Relaxed structures: amorphous Ge26Ga8Te66

A learned potential made each cell by melting and quenching, and DFT then relaxed it at 0 K.

A cell of the glass, with its volume free (8 Ga, 26 Ge and 66 Te atoms), relaxed in r2SCAN+rVV10:
100
Lattice="14.9532 0 0 0 14.9532 0 0 0 14.9532" pbc="T T T"
Te 10.963 5.697 0.273
Ga 4.737 4.956 0.489
Ge 4.233 0.804 0.603
Te 3.61 7.343 0.627
Te 7.339 4.989 0.836
Te 1.339 1.226 0.859
Te 5.938 8.81 0.959
Te 9.723 13.935 1.097
Te 0.479 5.662 1.159
Ge 13.838 10.997 1.215
Te 13.525 0.391 1.403
Te 9.19 10.803 1.437
Ge 7.549 0.212 1.725
Te 1.114 9.843 1.817
Ga 12.875 5.453 2.016
Ge 1.487 3.429 2.317
Te 5.318 13.825 2.301
Ge 6.981 6.896 2.516
Te 4.048 3.606 2.666
Ga 0.404 7.647 3.042
Te 9.03 8.461 3.17
Te 12.755 3.167 3.323
Te 12.487 11.89 3.265
Te 4.632 9.93 3.541
Te 12.785 7.601 3.621
Te 1.72 13.55 3.571
Ga 14.087 13.944 3.663
Te 8.185 12.283 3.785
Te 7.776 1.756 3.899
Ge 7.127 9.968 4.399
Te 0.244 3.238 4.595
Ga 5.764 0.134 4.733
Te 5.87 5.943 4.754
Te 2.231 7.181 4.801
Te 10.267 0.791 4.916
Te 9.814 5.332 5.229
Te 14.358 10.629 5.683
Ge 1.743 12.133 5.721
Te 3.705 1.246 5.763
Ga 11.934 6.634 6.034
Te 13.25 14.89 6.01
Te 3.802 10.652 6.265
Ge 7.83 6.636 6.417
Te 6.872 13.287 6.353
Te 10.44 11.633 6.478
Ga 9.389 14.038 6.708
Ge 0.846 7.154 6.944
Te 7.451 9.209 6.851
Te 3.553 4.535 6.994
Ge 12.816 12.446 7.012
Te 13.872 5.373 7.384
Te 6.917 2.407 7.643
Te 11.322 8.391 7.826
Ge 4.151 14.579 7.917
Te 1.567 13.486 7.988
Te 0.144 9.362 8.139
Ge 9.183 3.593 8.481
Ge 2.46 6.3 8.565
Te 10.402 0.07 8.912
Ge 4.835 3.376 8.953
Te 7.698 5.951 8.995
Te 14.363 0.85 9.245
Te 4.05 8.276 9.227
Ge 2.612 11.108 9.245
Ge 13.235 7.236 9.434
Te 12.562 2.978 9.501
Te 13.238 11.965 9.532
Te 8.822 11.127 9.644
Te 3.319 1.43 9.873
Te 5.117 12.081 9.942
Ge 10.8 12.758 10.114
Ge 9.551 7.882 10.301
Te 1.14 5.123 10.447
Te 7.227 0.062 10.765
Ge 8.682 2.358 10.772
Te 11.256 5.732 10.913
Ge 5.153 4.685 11.162
Te 1.177 11.332 11.647
Te 4.563 7.252 11.756
Te 13.9 14.918 11.846
Ge 5.178 1.273 11.983
Ga 12.602 2.229 11.994
Te 7.469 4.287 12.198
Ge 8.751 10.93 12.283
Ge 4.748 12.17 12.459
Ge 2.083 6.323 12.705
Te 10.845 12.585 12.721
Te 10.193 2.082 13.013
Te 8.84 8.467 12.98
Te 3.484 3.966 13.228
Ge 12.583 5.924 13.214
Te 13.893 8.217 13.153
Te 3.492 14.404 13.169
Te 14.183 3.873 13.289
Te 3.135 10.271 13.26
Ge 8.64 14.538 13.29
Te 6.923 12.098 13.875
Te 6.712 1.618 14.634
Te 12.097 9.54 14.842
Te 14.539 13.126 14.788

A cell of the glass, with its volume free (8 Ga, 26 Ge and 66 Te atoms), relaxed in r2SCAN+rVV10:
100
Lattice="15.0181 0 0 0 15.0181 0 0 0 15.0181" pbc="T T T"
Ge 13.923 12.948 0.099
Te 1.07 3.525 0.292
Ge 2.541 12.47 0.365
Ge 11.837 1.547 0.594
Te 9.093 10.759 0.745
Te 7.528 1.247 0.929
Te 8.855 5.089 1.002
Ge 0.701 6.001 0.97
Ge 13.227 6.281 1.07
Te 3.898 10.47 1.336
Te 14.867 10.357 1.455
Te 4.682 4.456 1.619
Ge 9.714 2.554 1.712
Ge 11.234 9.649 1.979
Te 11.488 14.155 2.245
Te 0.995 12.964 2.355
Ge 6.757 5.795 2.505
Te 6.521 8.376 2.497
Ga 5.745 2.239 2.587
Te 13.922 1.166 2.774
Te 4.06 0.27 2.96
Te 1.606 7.425 3.073
Te 10.161 7.653 3.291
Te 6.566 12.103 3.342
Te 0.968 3.092 3.596
Te 12.564 6.338 3.604
Te 13.21 10.568 3.727
Te 10.015 2.715 4.341
Ga 10.592 13.684 4.731
Ga 12.497 1.99 4.784
Ga 2.586 1.416 4.852
Te 3.108 5.946 4.871
Ge 5.703 13.956 5.039
Te 6.515 2.778 5.067
Te 6.963 5.493 5.086
Te 2.785 10.132 5.103
Te 10.412 11.131 5.206
Ge 0.184 9.742 5.427
Ga 7.783 11.173 5.44
Te 1.292 14.237 5.794
Te 8.543 15.005 5.773
Ge 3.542 12.633 5.892
Te 13.98 3.693 6.101
Te 12.544 14.789 6.295
Te 6.861 8.938 6.382
Te 14.751 7.401 6.749
Te 4.018 2.407 6.84
Te 10.892 6.589 6.985
Ge 2.122 6.292 7.383
Te 14.315 11.228 7.415
Te 7.42 12.964 7.354
Ge 11.976 4.3 7.706
Te 9.877 2.752 8.05
Te 2.965 8.933 8.267
Ge 1.855 14.464 8.38
Ge 11.497 0.796 8.496
Ga 8.148 8.913 8.602
Te 3.706 12.665 8.564
Ga 0.291 9.198 8.67
Te 8.73 6.278 8.945
Te 2.137 1.93 8.95
Te 10.617 9.848 9.242
Te 5.39 4.696 9.586
Te 10.653 13.676 9.672
Te 7.098 0.704 9.772
Te 13.623 1.774 9.826
Te 14.835 13.517 9.829
Ge 11.156 7.163 9.934
Te 12.983 4.533 10.16
Te 6.94 9.932 10.705
Ge 6.517 2.827 11.033
Te 3.609 8.544 10.978
Te 14.336 8.689 11.023
Te 1.696 4.953 11.074
Ga 9.032 14.894 11.386
Ge 7.704 6.349 11.618
Ge 9.349 9.825 11.607
Ge 12.641 14.699 11.792
Ge 4.21 5.009 11.918
Ge 1.427 7.446 11.874
Te 3.723 13.994 11.9
Ge 1.109 13.972 12.107
Te 8.591 3.888 12.247
Te 9.942 7.482 12.681
Te 4.571 2.557 12.823
Te 10.754 1.278 12.857
Te 12.27 11.94 12.905
Te 14.457 4.369 13.098
Te 7.855 13.289 13.068
Ge 9.763 11.591 13.32
Te 0.889 11.663 13.438
Te 5.735 6.562 13.53
Te 14.663 0.456 13.689
Te 5.572 10.602 14.189
Te 1.943 7.714 14.407
Ge 6.727 3.838 14.513
Te 12.037 4.457 14.608
Te 3.833 14.591 14.622
Te 12.75 8.637 15.01
Ge 7.341 8.701 14.96

A cell of the glass, with its volume free (8 Ga, 26 Ge and 66 Te atoms), relaxed in r2SCAN+rVV10:
100
Lattice="14.8863 0 0 0 14.8863 0 0 0 14.8863" pbc="T T T"
Te 10.536 3.388 0.132
Te 6.787 12.077 0.137
Te 10.386 6.997 0.193
Te 1.551 7.386 0.325
Te 13.415 13.208 0.555
Te 4.504 0.395 0.822
Te 4.445 4.182 1.099
Ge 7.43 9.663 1.185
Te 2.414 11.644 1.227
Ga 8.699 13.814 1.155
Te 10.05 9.528 1.359
Ge 5.75 6.431 1.685
Ga 4.739 12.846 1.707
Te 7.532 1.161 2.016
Te 13.164 4.797 2.262
Te 1.075 1.574 2.483
Te 8.054 5.422 2.472
Te 11.412 1.054 2.967
Te 0.791 5.666 3.079
Te 4.32 7.98 3.212
Te 9.093 12.32 3.249
Ga 13.592 2.453 3.449
Te 13.412 8.576 3.495
Te 6.718 9.244 3.678
Te 11.822 12.585 3.697
Ge 2.37 12.033 3.797
Ge 11.443 6.636 4.315
Te 4.831 12.789 4.308
Te 0.235 13.486 4.489
Ge 11.835 10.177 4.847
Ge 1.815 2.366 4.9
Ge 7.502 4.489 4.853
Te 1.958 9.778 5.077
Te 7.667 0.269 5.234
Ga 10.061 1.362 5.19
Te 5.884 2.476 5.231
Te 3.293 4.598 5.155
Ge 0.122 7.259 5.303
Te 9.792 8.75 5.477
Te 9.917 3.994 5.735
Te 14.378 2.674 5.937
Te 3.217 0.463 6.13
Te 6.634 6.552 6.254
Te 12.873 6.208 6.603
Te 8.407 12.143 6.856
Ge 0.036 12.424 6.904
Te 11.729 0.182 6.969
Te 12.755 10.825 7.308
Te 5.477 9.605 7.406
Te 2.162 11.022 7.545
Ga 10.811 12.663 7.635
Ge 3.341 4.657 7.873
Ge 2.067 0.805 8.385
Ge 7.191 5.338 8.496
Te 2.605 7.156 8.559
Ge 7.53 10.528 8.7
Te 8.603 1.821 8.842
Te 12.432 3.818 8.787
Ge 9.677 4.402 8.789
Te 10.556 7.475 8.766
Te 14.761 14.254 8.792
Te 1.367 3.275 9.002
Te 5.772 13.986 8.968
Te 5.368 3.486 9.123
Ga 10.783 0.559 9.438
Ge 4.492 8.814 9.77
Te 14.05 8.627 10.012
Ge 8.616 8.704 10.048
Ge 3.459 14.517 10.051
Te 10.34 12.934 10.275
Te 6.514 7.024 10.483
Te 6.508 11.927 10.683
Te 2.029 12.441 10.759
Te 12.503 1.873 10.91
Ge 12.223 6.892 10.874
Ge 1.149 6.638 10.981
Ge 7.566 2.624 11.204
Te 12.861 12.543 11.447
Te 9.293 4.773 11.537
Ge 1.373 2.665 11.949
Te 3.084 4.807 12.032
Ge 0.049 10.133 12.047
Te 3.681 1.116 12.188
Te 9.294 9.838 12.304
Ga 11.429 3.672 12.607
Te 13.609 5.174 12.633
Te 2.294 8.497 12.642
Te 8.18 0.466 12.793
Ge 11.244 8.108 12.848
Te 3.79 12.1 12.906
Te 0.076 14.294 13.369
Te 6.104 3.879 13.701
Ge 11.685 11.656 13.811
Te 13.301 9.304 14.006
Ge 2.697 14.226 14.073
Te 10.559 14.417 14.261
Te 0.345 3.211 14.535
Ga 2.269 5.018 14.507
Te 6.394 7.876 14.481
Ge 8.088 2.373 14.66

A cell of the glass, with its volume free (8 Ga, 26 Ge and 66 Te atoms), relaxed in r2SCAN+rVV10:
100
Lattice="14.9668 0 0 0 14.9668 0 0 0 14.9668" pbc="T T T"
Te 10.79 8.478 0.066
Ga 0.184 2.214 0.178
Te 8.112 4.608 0.16
Te 6.59 8.111 0.197
Te 4.256 4.347 0.591
Ge 13.185 6.947 0.73
Te 0.498 4.771 0.965
Te 10.103 0.196 1.18
Ge 3.982 1.802 1.158
Te 1.015 12.939 1.343
Te 6.461 0.92 1.445
Ge 5.927 10.443 1.384
Ga 8.829 8.412 1.76
Te 0.431 8.587 1.911
Te 11.999 11.266 2.023
Te 11.265 4.572 2.123
Te 14.032 1.229 2.387
Ga 11.504 1.987 2.486
Ge 14.565 11.045 2.53
Te 8.183 10.813 2.701
Ge 8.169 4.018 2.903
Te 4.486 7.277 2.902
Te 3.937 10.054 3.018
Te 4.73 13.194 3.188
Ge 2.196 14.018 3.431
Te 2.901 1.602 3.582
Ge 0.222 3.38 3.765
Te 5.449 4.083 3.848
Te 8.664 6.673 3.801
Te 11.99 13.229 3.999
Ge 12.956 4.769 4.167
Ga 0.278 7.656 4.435
Ge 6.358 7.797 4.638
Te 2.04 5.7 4.817
Te 12.698 7.303 4.825
Te 7.997 14.398 4.871
Ge 14.819 11.325 4.998
Te 11.01 1.442 5.085
Ge 6.188 12.583 5.233
Ge 6.557 10.138 5.492
Te 1.138 13.456 5.7
Te 1.328 9.459 6.03
Te 12.446 11.305 6.035
Te 11.235 4.024 6.082
Te 9.149 10.015 6.09
Ge 6.248 1.262 6.227
Te 0.109 2.047 6.171
Ge 5.613 4.431 6.432
Ge 1.369 4.294 6.937
Te 5.475 6.975 6.95
Ge 9.39 14.316 7.257
Te 4.114 0.02 7.449
Ge 5.449 12.796 7.517
Te 4.875 10.267 7.645
Ga 13.24 3.232 7.67
Te 7.865 4.053 7.673
Te 13.656 8.805 7.805
Te 3.671 3.527 7.992
Te 7.777 1.286 8.518
Ge 9.353 9.213 8.539
Te 14.646 5.173 8.724
Te 13.15 13.986 8.654
Te 11.351 7.491 8.934
Te 7.581 13.146 8.946
Te 12.207 1.542 9.444
Te 2.233 12.282 9.423
Te 7.595 7.492 9.541
Te 2.453 7.792 9.817
Te 13.863 10.538 10.008
Te 1.342 1.321 10.111
Te 10.11 10.99 10.209
Ga 0.246 13.921 10.28
Ga 1.36 9.963 10.602
Ge 14.243 2.809 10.981
Te 10.714 4.24 11.01
Te 3.936 13.558 11.224
Ge 11.493 8.937 11.339
Te 5.747 9.844 11.376
Te 5.787 5.614 11.695
Ga 4.157 7.618 11.757
Te 9.999 14.737 11.78
Te 1.846 4.186 12.005
Te 9.13 7.398 11.963
Te 5.721 1.826 12.327
Te 14.731 12.905 12.689
Ge 4.082 11.461 12.757
Ge 4.292 3.932 12.968
Te 7.804 13.448 12.959
Te 13.882 7.203 13.051
Ge 7.798 9.381 13.125
Te 1.494 10.621 13.203
Te 13.445 1.365 13.255
Te 11.28 3.452 13.519
Ge 1.136 6.045 13.692
Ge 9.648 1.313 13.826
Te 9.342 11.322 13.986
Te 3.04 7.873 14.131
Ge 7.382 2.215 14.326
Te 2.3 0.765 14.43
Te 5.24 12.523 14.81

A cell of the glass, with its volume free (8 Ga, 26 Ge and 66 Te atoms), relaxed in r2SCAN+rVV10:
100
Lattice="14.9185 0 0 0 14.9185 0 0 0 14.9185" pbc="T T T"
Te 6.083 7.901 0.266
Te 13.286 9.524 0.436
Te 4.623 4.086 0.503
Te 6.239 1.881 0.593
Ga 4.374 11.416 0.794
Te 2.402 9.615 1.034
Te 11.814 14.039 0.975
Ge 7.479 5.811 1.273
Ge 9.818 12.329 1.348
Ge 11.377 5.22 1.399
Te 3.582 13.789 1.489
Te 9.856 7.339 1.744
Te 10.052 3.082 1.79
Te 0.969 2.017 1.919
Ge 0.558 4.585 1.89
Te 7.915 14.058 2.047
Te 6.334 10.463 2.318
Ge 4.497 8.226 2.385
Ga 12.705 10.734 2.664
Te 13.907 13.061 2.683
Ge 4.309 4.375 3.112
Te 13.336 5.487 3.23
Te 2.326 6.093 3.161
Te 10.231 10.906 3.453
Te 6.44 12.801 4.013
Te 6.334 5.681 4.106
Te 12.436 1.285 4.235
Te 2.395 11.49 4.196
Te 3.68 2.165 4.421
Te 13.788 9.138 4.47
Te 6.199 1.293 4.96
Ge 13.206 3.579 5.234
Te 10.361 6.78 5.452
Te 5.259 7.968 5.626
Ge 0.26 11.008 5.649
Te 14.065 13.399 5.814
Ge 11.354 9.241 5.94
Te 3.179 13.384 6.071
Ge 10.794 1.087 6.234
Te 9.267 3.212 6.221
Te 9.676 13.66 6.201
Te 0.37 2.651 6.437
Te 0.287 6.665 6.479
Ge 11.397 4.696 6.555
Te 5.535 10.67 7.056
Ge 1.984 4.699 7.238
Te 8.303 10.324 7.211
Ge 5.999 1.379 7.685
Te 1.342 9.879 7.733
Te 5.514 4.647 7.914
Ge 6.232 7.165 7.918
Ge 2.076 12.282 8.269
Te 3.385 1.389 8.357
Te 12.201 9.189 8.446
Te 12.108 1.156 8.513
Ge 13.702 7.06 8.56
Ge 8.657 7.932 8.615
Te 6.234 13.814 8.606
Te 0.061 13.884 8.605
Ge 8.799 13.719 8.668
Te 12.457 4.807 8.939
Te 4.186 8.032 9.572
Te 9.569 1.167 9.68
Te 9.303 4.938 9.743
Ge 1.309 4.734 9.755
Ge 5.471 10.45 9.848
Ge 12.847 12.514 9.764
Ge 6.784 4.471 10.159
Te 3.312 12.115 10.587
Te 9.45 12.13 10.648
Te 0.258 6.966 10.719
Ga 4.001 2.042 10.829
Te 0.2 2.577 10.793
Te 6.568 2.139 11.273
Te 7.861 8.488 11.276
Te 13.95 10.485 11.279
Te 3.26 4.545 11.579
Te 5.587 6.483 11.652
Ga 10.369 14.373 11.682
Te 12.946 14.377 11.772
Ga 9.326 6.381 11.918
Ga 1.358 11.089 12.318
Te 11.968 3.274 12.625
Te 11.633 7.406 12.623
Te 2.801 0.556 12.659
Te 6.522 13.439 13.128
Te 4.992 11.113 13.187
Te 2.41 8.807 13.296
Ge 1.162 2.881 13.373
Te 8.064 4.844 13.586
Ge 13.055 12.023 13.551
Te 9.242 0.342 13.871
Ga 9.841 2.885 14.104
Ge 12.522 5.355 14.077
Te 9.265 10.894 14.092
Te 0.681 12.73 14.18
Ge 4.751 0.005 14.383
Te 0.183 5.735 14.447
Ga 10.844 8.916 14.736
Te 13.908 1.948 14.828

A cell of the glass, with its volume free (8 Ga, 26 Ge and 66 Te atoms), relaxed in r2SCAN+rVV10:
100
Lattice="14.985 0 0 0 14.985 0 0 0 14.985" pbc="T T T"
Te 9.483 3.039 0.418
Ge 3.135 8.05 0.877
Te 12.739 0.449 1.121
Ge 6.335 0.476 1.123
Ge 0.37 0.75 1.233
Te 10.897 6.301 1.327
Te 8.081 9.663 1.447
Te 14.779 11.685 1.489
Te 3.959 14.438 1.469
Ge 8.697 12.188 1.573
Te 13.52 4.527 1.739
Ga 11.632 2.692 1.899
Te 3.078 5.674 2.05
Te 11.234 12.16 1.994
Te 7.253 5.647 2.163
Te 12.451 8.353 2.358
Te 0.616 2.871 2.836
Te 3.237 9.815 2.768
Ge 0.989 13.66 2.789
Ga 10.301 9.832 2.865
Te 7.961 0.808 3.18
Ga 9.477 5.543 3.541
Ge 0.574 10.067 3.479
Ge 7.836 13.233 3.629
Ge 5.185 5.237 3.664
Te 5.567 12.037 3.953
Te 4.453 2.761 4.096
Te 13.501 14.299 4.086
Te 14.033 6.526 4.322
Te 10.756 3.323 4.387
Ge 2.555 7.326 4.49
Ge 6.555 9.408 4.801
Ga 14.637 1.603 4.917
Te 9.372 9.556 5.358
Te 1.731 11.767 5.382
Te 1.31 5.007 5.674
Te 4.973 6.79 5.728
Ge 9.01 1.647 5.82
Te 9.615 6.802 5.793
Te 9.252 12.946 5.824
Te 12.77 10.568 5.875
Te 1.896 0.665 6.044
Ge 14.354 12.667 6.072
Te 5.138 14.019 6.14
Ge 14.237 8.405 6.215
Ge 3.401 2.92 6.584
Te 7.355 3.588 6.735
Te 13.437 2.682 6.943
Te 1.725 8.994 7.01
Ge 6.992 12.533 7.227
Te 6.231 10.079 7.457
Ge 1.594 6.404 7.867
Ga 0.185 1.074 8.066
Te 5.123 1.108 8.261
Te 12.842 7.553 8.295
Te 13.727 13.779 8.442
Te 10.003 1.008 8.679
Ge 8.447 3.111 9.025
Te 10.669 10.718 9.015
Te 3.645 5.349 9.086
Te 14.402 5.413 9.229
Te 2.756 12.689 9.165
Ge 11.999 2.653 9.612
Te 7.185 13.528 9.631
Te 10.297 4.809 9.722
Te 7.035 7.063 9.767
Ge 3.308 0.141 9.949
Te 1.387 1.9 10.191
Ga 0.366 12.602 10.218
Te 14.763 9.991 10.534
Ge 8.961 11.89 10.596
Te 3.366 9.145 10.888
Te 6.77 2.885 11.05
Ge 2.851 6.625 11.202
Ge 12.165 10.175 11.163
Ge 8.806 8.068 11.561
Ge 6.538 5.39 11.703
Te 11.439 7.736 11.738
Te 10.75 13.544 11.749
Te 0.341 6.156 11.853
Ge 4.327 12.099 12.066
Te 4.67 14.881 12.248
Te 12.398 1.911 12.332
Te 7.801 10.354 12.357
Te 0.072 13.848 12.422
Ge 9.744 4.02 12.497
Ga 1.496 9.82 12.639
Te 4.259 5.328 13.02
Te 12.326 4.537 13.091
Te 11.625 11.501 13.358
Te 8.321 6.296 13.474
Te 2.051 12.238 13.619
Te 9.881 0.734 13.765
Te 1.238 2.161 14.175
Te 5.149 8.514 14.291
Ga 3.581 1.124 14.425
Te 0.864 8.023 14.469
Te 7.722 13.704 14.57
Te 4.978 11.257 14.727
Te 5.7 2.656 14.881
